Relaxed structures from a DFT study of the midpoint of the slip by 1/6[11-2] on (111) in a random fcc Ag0.833Mg0.167 alloy

They can include metastable forms and reference structures, such as a clean host or a free molecule. Learned potentials proposed many of the starting structures, and made any amorphous part.

The alloy (Ag60Mg12), relaxed in r2SCAN with the slip held at 50% of its length:
72
Lattice="8.7363 -5.0439 0 0 10.0879 0 0.728 0.4203 14.3336" pbc="T T T"
Ag 5.801 -1.7 1.245
Ag 8.749 -1.666 1.221
Ag 1.478 0.835 1.236
Ag 7.297 0.826 1.201
Ag 4.386 0.852 1.204
Ag 8.746 3.349 1.211
Ag 2.92 3.373 1.173
Ag 5.855 3.352 1.202
Mg 4.432 5.807 1.195
Ag 1.503 5.891 1.161
Mg 2.886 8.459 1.187
Ag 7.309 5.905 1.253
Ag 2.953 6.74 3.537
Mg 8.85 -3.332 3.605
Ag 7.293 -0.858 3.586
Ag 4.365 -0.828 3.583
Ag 2.953 1.699 3.583
Ag 5.864 1.673 3.584
Ag 8.758 1.681 3.559
Ag 1.497 4.244 3.577
Ag 4.413 4.197 3.577
Ag 7.301 4.237 3.587
Ag 1.467 9.251 3.587
Mg 5.81 6.753 3.68
Mg 8.667 -0.002 5.935
Ag 7.293 2.516 5.95
Ag 1.482 2.589 5.949
Mg 3.014 5.067 5.938
Ag 1.463 7.551 5.924
Ag 7.306 -2.538 5.978
Ag 2.893 0.008 5.968
Ag 5.82 -0.012 5.969
Ag 4.392 2.51 5.959
Ag 5.852 5.034 5.985
Ag 8.745 5.054 5.957
Ag 4.377 7.583 5.977
Ag 4.338 0.818 8.337
Ag 7.267 0.84 8.341
Mg 1.432 0.913 8.278
Ag 5.821 3.336 8.33
Ag 2.915 3.368 8.316
Ag 8.751 3.378 8.315
Ag 1.435 5.885 8.261
Ag 4.369 5.869 8.34
Mg 2.937 8.35 8.313
Ag 5.828 -1.688 8.358
Ag 8.73 -1.688 8.373
Ag 7.28 5.878 8.376
Mg 1.449 4.288 10.629
Ag 4.328 -0.84 10.711
Ag 7.263 -0.845 10.733
Ag 2.825 1.696 10.705
Ag 5.777 1.66 10.724
Ag 8.703 1.694 10.696
Ag 4.326 4.169 10.699
Ag 7.229 4.169 10.706
Ag 2.849 6.746 10.667
Ag 5.738 6.717 10.734
Ag 1.416 9.274 10.673
Mg 8.589 -3.416 10.828
Mg 3.644 5.508 13.048
Ag 3.654 0.424 13.148
Ag 0.741 5.432 13.129
Ag 2.179 7.98 13.136
Ag 5.091 -2.104 13.196
Ag 7.997 -2.092 13.203
Ag 0.742 0.38 13.189
Ag 6.544 0.421 13.175
Mg 2.141 2.837 13.228
Ag 8.008 2.917 13.16
Ag 5.083 2.967 13.16
Ag 6.582 5.461 13.154

The alloy (Ag60Mg12), relaxed in r2SCAN with the slip held at 50% of its length:
72
Lattice="8.7359 -5.0437 0 0 10.0874 0 -0.728 0.4203 14.3392" pbc="T T T"
Ag 7.98 -1.23 1.337
Ag 0.686 1.265 1.317
Ag 3.582 1.277 1.337
Ag 7.98 3.744 1.287
Ag 5.069 3.796 1.312
Mg 0.756 6.303 1.271
Ag 6.535 6.311 1.335
Ag 2.159 8.834 1.334
Ag 5.08 -1.267 1.352
Mg 6.413 1.242 1.413
Ag 2.143 3.773 1.367
Ag 3.619 6.335 1.438
Ag 8.004 -2.921 3.704
Ag 0.709 -0.406 3.691
Ag 3.671 -0.402 3.7
Ag 6.57 -0.412 3.74
Ag 2.142 2.102 3.733
Ag 5.068 2.109 3.735
Ag 8.016 2.121 3.681
Mg 3.651 4.568 3.724
Ag 6.543 4.621 3.692
Ag 0.748 4.695 3.699
Ag 5.098 7.14 3.751
Mg 2.19 7.276 3.814
Mg 2.215 0.374 6.027
Ag 8.026 -4.599 6.066
Ag 3.659 -2.092 6.135
Ag 6.559 -2.094 6.098
Ag 5.104 0.421 6.108
Ag 8.019 0.455 6.09
Ag 3.601 2.925 6.106
Ag 6.547 2.948 6.068
Mg 0.691 3.027 6.078
Ag 2.201 5.488 6.089
Ag 5.1 5.45 6.085
Ag 0.722 8.021 6.147
Ag 0.745 1.218 8.431
Ag 5.098 3.746 8.442
Ag 5.104 -1.263 8.489
Ag 8.005 -1.276 8.455
Ag 3.628 1.225 8.467
Ag 6.57 1.248 8.46
Ag 2.18 3.762 8.48
Mg 7.944 3.786 8.452
Ag 0.746 6.298 8.474
Ag 3.661 6.259 8.482
Ag 6.551 6.302 8.455
Mg 2.266 8.745 8.565
Ag 8.012 -2.957 10.831
Ag 6.545 -0.431 10.849
Ag 2.19 2.104 10.841
Ag 5.121 2.069 10.83
Ag 8.036 2.096 10.83
Mg 0.648 4.584 10.805
Mg 3.756 4.573 10.821
Ag 6.581 4.628 10.82
Ag 0.747 9.65 10.823
Ag 5.097 -2.938 10.85
Ag 3.639 -0.434 10.883
Ag 2.206 7.042 10.905
Mg 6.565 2.98 13.142
Ag 8.024 -4.61 13.211
Ag 6.571 -2.099 13.227
Ag 2.191 0.428 13.228
Ag 7.999 0.43 13.217
Ag 3.654 2.938 13.209
Ag 0.75 2.968 13.213
Ag 5.113 5.482 13.21
Ag 0.738 8.007 13.208
Ag 5.109 0.432 13.258
Ag 3.643 7.981 13.258
Mg 2.208 5.487 13.383

The alloy (Ag60Mg12), relaxed in r2SCAN with the slip held at 50% of its length:
72
Lattice="8.7359 -5.0437 0 0 10.0874 0 0 -0.8406 14.3451" pbc="T T T"
Ag 7.264 -4.197 1.242
Ag 2.901 -1.68 1.245
Ag 5.815 -1.706 1.231
Ag 8.73 -1.669 1.244
Ag 1.435 0.834 1.234
Ag 5.795 3.389 1.205
Ag 8.688 3.357 1.197
Ag 4.343 0.848 1.273
Ag 2.886 3.364 1.251
Mg 1.411 5.931 1.297
Ag 4.315 5.882 1.32
Mg 7.152 0.812 1.364
Ag 8.731 -4.168 3.681
Ag 4.393 -1.672 3.678
Ag 7.292 -1.654 3.692
Ag 2.864 0.854 3.702
Mg 4.39 3.291 3.685
Ag 7.263 3.354 3.659
Ag 1.482 3.452 3.691
Ag 0.004 5.916 3.719
Ag 5.833 5.879 3.714
Ag 1.431 8.415 3.664
Ag 5.785 0.822 3.764
Mg 2.942 6.001 3.841
Mg 2.946 -0.883 6.002
Ag 0.013 9.272 6.048
Ag 7.286 -3.351 6.068
Ag 5.837 -0.851 6.107
Ag 4.324 1.66 6.095
Ag 7.27 1.694 6.073
Mg 1.414 1.769 6.053
Ag 0.007 4.233 6.084
Ag 2.933 4.22 6.076
Ag 5.827 4.19 6.056
Ag 4.397 6.736 6.126
Ag 1.454 6.767 6.15
Ag 8.728 -2.542 8.44
Ag 1.472 -0.049 8.419
Ag 5.826 2.489 8.426
Ag 7.276 5.04 8.436
Ag 5.839 -2.526 8.486
Ag 4.358 -0.035 8.458
Ag 7.301 -0.012 8.457
Ag 2.903 2.498 8.46
Mg 8.671 2.525 8.454
Ag 1.473 5.038 8.459
Ag 4.389 5.002 8.461
Mg 2.999 7.49 8.556
Ag 0.001 0.823 10.817
Ag 2.915 0.844 10.832
Ag 5.85 0.812 10.818
Mg 1.367 3.325 10.779
Mg 4.494 3.31 10.78
Ag 7.309 3.366 10.814
Ag 0.029 5.875 10.828
Ag 5.823 5.885 10.837
Ag 1.476 8.381 10.827
Ag 4.369 -1.69 10.876
Ag 7.279 -1.684 10.853
Ag 2.93 5.784 10.879
Mg 7.285 1.717 13.139
Ag 7.295 -3.347 13.206
Ag 2.912 -0.835 13.223
Ag 5.833 -0.82 13.244
Ag 1.468 1.713 13.192
Ag 4.375 1.681 13.192
Ag 5.837 4.226 13.2
Ag 1.467 6.715 13.221
Ag 4.369 6.72 13.229
Ag 0.013 9.266 13.199
Ag 0.003 4.234 13.261
Mg 2.973 4.199 13.278

The alloy (Ag60Mg12), relaxed in r2SCAN with the slip held at 50% of its length:
72
Lattice="8.7359 -5.0437 0 0 10.0874 0 0.728 0.4203 14.3401" pbc="T T T"
Ag 5.812 -1.702 1.224
Ag 8.723 -1.661 1.236
Ag 1.429 0.842 1.229
Ag 4.326 0.858 1.229
Ag 8.702 3.34 1.213
Ag 2.887 3.379 1.243
Ag 5.801 3.369 1.218
Ag 7.27 5.886 1.236
Ag 2.888 8.406 1.248
Mg 7.148 0.809 1.316
Mg 1.428 5.919 1.272
Ag 4.322 5.894 1.3
Ag 8.733 -3.342 3.611
Ag 4.402 -0.822 3.569
Ag 7.284 -0.833 3.629
Ag 2.869 1.694 3.622
Ag 8.723 1.701 3.595
Mg 4.382 4.161 3.639
Ag 7.281 4.203 3.588
Ag 1.462 4.259 3.605
Ag 5.828 6.714 3.617
Ag 1.463 9.255 3.63
Ag 5.789 1.697 3.659
Mg 2.928 6.847 3.75
Mg 3.686 0.399 5.981
Ag 8.008 2.945 6.046
Ag 6.561 5.446 6.046
Ag 5.08 -2.098 6.055
Ag 7.989 -2.103 6.068
Ag 6.569 0.412 6.084
Ag 0.747 0.452 6.059
Ag 5.077 2.93 6.096
Mg 2.142 3.018 6.055
Ag 0.746 5.493 6.053
Ag 3.659 5.472 6.067
Ag 2.18 8.046 6.162
Ag 8.002 -3.788 8.432
Ag 2.206 1.213 8.417
Ag 5.089 1.229 8.443
Ag 8.03 1.243 8.435
Ag 0.718 3.762 8.424
Ag 3.634 3.759 8.449
Ag 6.564 3.751 8.419
Ag 2.201 6.294 8.447
Ag 5.117 6.269 8.44
Mg 3.726 -1.331 8.536
Ag 6.55 -1.267 8.451
Mg 0.66 8.826 8.45
Ag 6.548 -2.938 10.823
Ag 2.202 -0.443 10.819
Ag 8.004 -0.429 10.829
Ag 0.73 2.082 10.809
Ag 3.647 2.107 10.819
Ag 6.581 2.074 10.802
Mg 2.097 4.578 10.765
Mg 5.223 4.571 10.763
Ag 8.038 4.632 10.809
Ag 0.755 7.133 10.812
Ag 5.096 -0.428 10.854
Ag 3.657 7.049 10.861
Mg 8.016 2.986 13.127
Ag 5.093 -2.1 13.215
Ag 8.022 -2.088 13.195
Ag 0.741 0.432 13.2
Ag 3.634 0.427 13.204
Ag 6.559 0.438 13.215
Ag 5.108 2.948 13.175
Ag 2.198 2.971 13.183
Ag 0.733 5.49 13.235
Ag 6.564 5.488 13.199
Ag 2.193 7.974 13.207
Mg 3.704 5.458 13.25

The alloy (Ag60Mg12), relaxed in r2SCAN with the slip held at 50% of its length:
72
Lattice="8.7359 -5.0437 0 0 10.0874 0 -0.728 0.4203 14.3449" pbc="T T T"
Ag 5.815 -1.703 1.222
Ag 1.431 0.846 1.206
Ag 4.326 0.853 1.215
Ag -0.009 3.387 1.227
Ag 2.884 3.377 1.225
Ag 5.8 3.367 1.199
Ag 7.267 5.886 1.222
Ag -0.041 8.383 1.193
Ag 2.893 8.41 1.232
Mg 7.15 0.803 1.301
Mg 1.426 5.921 1.26
Ag 4.323 5.896 1.283
Ag 1.441 -0.827 3.578
Ag 4.413 -0.823 3.574
Ag 7.305 -0.841 3.618
Ag 0.002 1.695 3.587
Ag 2.874 1.687 3.605
Ag 5.795 1.691 3.621
Mg 4.371 4.158 3.614
Ag 7.264 4.205 3.583
Ag 1.481 4.264 3.6
Ag 5.815 6.712 3.615
Ag -0.008 6.751 3.603
Mg 2.92 6.863 3.725
Mg 2.985 -0.048 5.891
Ag 4.39 -2.517 6.026
Ag 7.284 -2.533 5.968
Ag 0.032 0.023 5.958
Ag 5.851 -0.007 5.986
Ag 4.325 2.509 5.983
Ag 7.253 2.539 5.978
Mg 1.408 2.597 5.983
Ag 5.83 5.037 5.975
Ag 0.005 5.081 5.982
Ag 2.913 5.068 5.987
Ag 1.431 7.621 6.05
Ag 8.017 -1.291 8.396
Ag 0.734 1.213 8.424
Ag 3.618 1.225 8.406
Ag 6.579 1.235 8.425
Ag 5.113 3.739 8.396
Ag 2.196 3.764 8.439
Mg 7.949 3.783 8.394
Ag 0.745 6.293 8.44
Ag 3.652 6.268 8.446
Ag 6.531 6.307 8.426
Ag 5.101 -1.248 8.454
Mg 2.262 8.761 8.538
Ag 8.006 -2.96 10.799
Ag 5.09 -2.933 10.821
Ag 3.638 -0.422 10.844
Ag 6.556 -0.429 10.819
Ag 2.19 2.108 10.809
Ag 5.123 2.068 10.789
Ag 8.033 2.092 10.796
Mg 0.641 4.576 10.752
Mg 3.775 4.569 10.754
Ag 6.585 4.627 10.784
Ag 0.741 9.64 10.805
Ag 2.199 7.05 10.856
Mg 6.559 2.985 13.112
Ag 8.017 -4.61 13.186
Ag 3.639 -2.098 13.208
Ag 6.567 -2.086 13.189
Ag 2.176 0.427 13.191
Ag 5.104 0.433 13.207
Ag 8.015 0.448 13.225
Ag 3.649 2.944 13.167
Ag 0.738 2.972 13.171
Mg 2.25 5.459 13.242
Ag 5.111 5.486 13.184
Ag 0.738 7.977 13.197

The alloy (Ag60Mg12), relaxed in r2SCAN with the slip held at 50% of its length:
72
Lattice="8.7359 -5.0437 0 0 10.0874 0 0 -0.8406 14.3401" pbc="T T T"
Ag 7.265 -4.205 1.212
Ag 2.892 -1.674 1.219
Ag 5.814 -1.702 1.22
Ag 8.728 -1.655 1.217
Ag 1.427 0.851 1.196
Ag 4.325 0.858 1.208
Ag 8.696 3.332 1.181
Ag 2.885 3.382 1.203
Ag 5.8 3.362 1.188
Mg 1.43 5.917 1.24
Mg 7.153 0.804 1.299
Ag 4.323 5.893 1.268
Ag 5.816 -3.373 3.602
Ag 8.731 -3.345 3.579
Ag 1.436 -0.826 3.57
Ag 4.405 -0.82 3.57
Ag 7.301 -0.839 3.613
Ag 2.874 1.689 3.589
Ag 5.797 1.69 3.613
Mg 4.373 4.152 3.595
Ag 7.266 4.203 3.569
Ag 1.482 4.266 3.586
Ag 0.002 6.748 3.589
Mg 2.928 6.86 3.703
Ag 0.017 0.021 5.95
Mg 2.947 -0.046 5.897
Ag 7.277 2.532 5.947
Ag 5.831 5.038 5.948
Ag 4.392 -2.513 6.019
Ag 7.278 -2.518 5.967
Ag 5.833 -0.003 5.98
Ag 4.328 2.511 5.969
Mg 1.413 2.602 5.954
Ag 0.007 5.078 5.969
Ag 2.929 5.068 5.972
Ag 1.455 7.599 6.043
Ag 7.287 -4.205 8.343
Ag 8.709 -1.684 8.32
Ag 1.472 0.803 8.308
Ag 4.362 0.823 8.33
Ag 7.281 0.836 8.338
Ag 5.847 3.337 8.292
Mg 8.686 3.36 8.35
Ag 5.822 -1.691 8.388
Ag 2.905 3.34 8.356
Ag 4.401 5.818 8.361
Ag 1.464 5.862 8.358
Mg 2.998 -1.769 8.453
Mg 1.374 3.33 10.714
Mg 4.491 3.313 10.708
Ag 7.295 -1.688 10.818
Ag 0.006 0.812 10.789
Ag 2.915 0.835 10.782
Ag 5.842 0.79 10.785
Ag 7.289 3.366 10.777
Ag 2.936 5.817 10.808
Ag 0.011 5.881 10.789
Ag 5.841 5.889 10.815
Ag 1.46 8.386 10.787
Ag 4.381 -1.7 10.857
Ag 1.469 1.716 13.145
Ag 4.374 1.69 13.14
Mg 7.287 1.72 13.103
Ag 7.297 -3.349 13.185
Ag 2.904 -0.833 13.181
Ag 5.834 -0.827 13.212
Ag 0.009 4.232 13.208
Mg 2.976 4.21 13.199
Ag 5.833 4.218 13.174
Ag 1.47 6.715 13.172
Ag 4.369 6.722 13.198
Ag 0.007 9.254 13.177

The alloy (Ag60Mg12), relaxed in r2SCAN with the slip held at 50% of its length:
72
Lattice="8.7359 -5.0437 0 0 10.0874 0 0.728 0.4203 14.334" pbc="T T T"
Ag 5.815 -1.702 1.211
Ag 8.728 -1.657 1.205
Ag 1.427 0.85 1.195
Ag 4.327 0.854 1.198
Ag 8.692 3.334 1.163
Ag 2.887 3.384 1.194
Ag 5.803 3.362 1.178
Mg 1.432 5.919 1.23
Ag 4.322 5.892 1.25
Ag 7.259 5.883 1.194
Ag 2.893 8.414 1.217
Mg 7.153 0.806 1.277
Ag 8.729 -3.346 3.565
Ag 4.404 -0.82 3.56
Ag 7.302 -0.837 3.6
Ag 2.875 1.689 3.579
Ag 5.797 1.692 3.601
Ag 8.737 1.705 3.576
Mg 4.374 4.154 3.586
Ag 7.267 4.202 3.558
Ag 1.483 4.267 3.573
Ag 5.817 6.711 3.592
Ag 1.435 9.26 3.557
Mg 2.927 6.858 3.691
Mg 2.947 -0.043 5.884
Ag 7.274 2.53 5.939
Mg 1.414 2.603 5.942
Ag 5.827 5.035 5.942
Ag 8.753 5.065 5.933
Ag 7.287 -2.515 5.958
Ag 5.832 0.003 5.968
Ag 8.746 0.028 5.961
Ag 4.322 2.503 5.964
Ag 2.929 5.067 5.956
Ag 1.454 7.602 6.021
Ag 4.395 7.578 5.995
Ag 8.736 -1.699 8.333
Ag 1.475 0.79 8.297
Ag 4.364 0.811 8.338
Ag 7.296 0.826 8.323
Ag 2.898 3.338 8.344
Ag 5.825 3.325 8.286
Mg 8.673 3.363 8.327
Ag 4.384 5.845 8.337
Ag 1.471 5.869 8.34
Ag 7.275 5.883 8.318
Ag 5.836 -1.682 8.354
Mg 3 8.335 8.43
Mg 4.482 4.133 10.622
Ag 8.737 -3.387 10.7
Ag 7.284 -0.856 10.717
Ag 4.382 -0.84 10.749
Ag 2.925 1.677 10.706
Ag 5.877 1.667 10.704
Ag 8.762 1.664 10.693
Mg 1.387 4.167 10.722
Ag 7.296 4.21 10.674
Ag 5.802 6.722 10.719
Ag 1.467 9.226 10.71
Ag 2.915 6.647 10.751
Ag 5.099 2.94 13.137
Ag 2.203 2.971 13.138
Mg 8.021 2.979 13.067
Ag 6.562 5.47 13.147
Ag 5.102 -2.099 13.186
Ag 8.028 -2.086 13.154
Ag 0.739 0.44 13.16
Ag 3.629 0.428 13.165
Ag 6.55 0.422 13.174
Ag 0.729 5.503 13.199
Mg 3.698 5.47 13.166
Ag 2.204 7.986 13.168
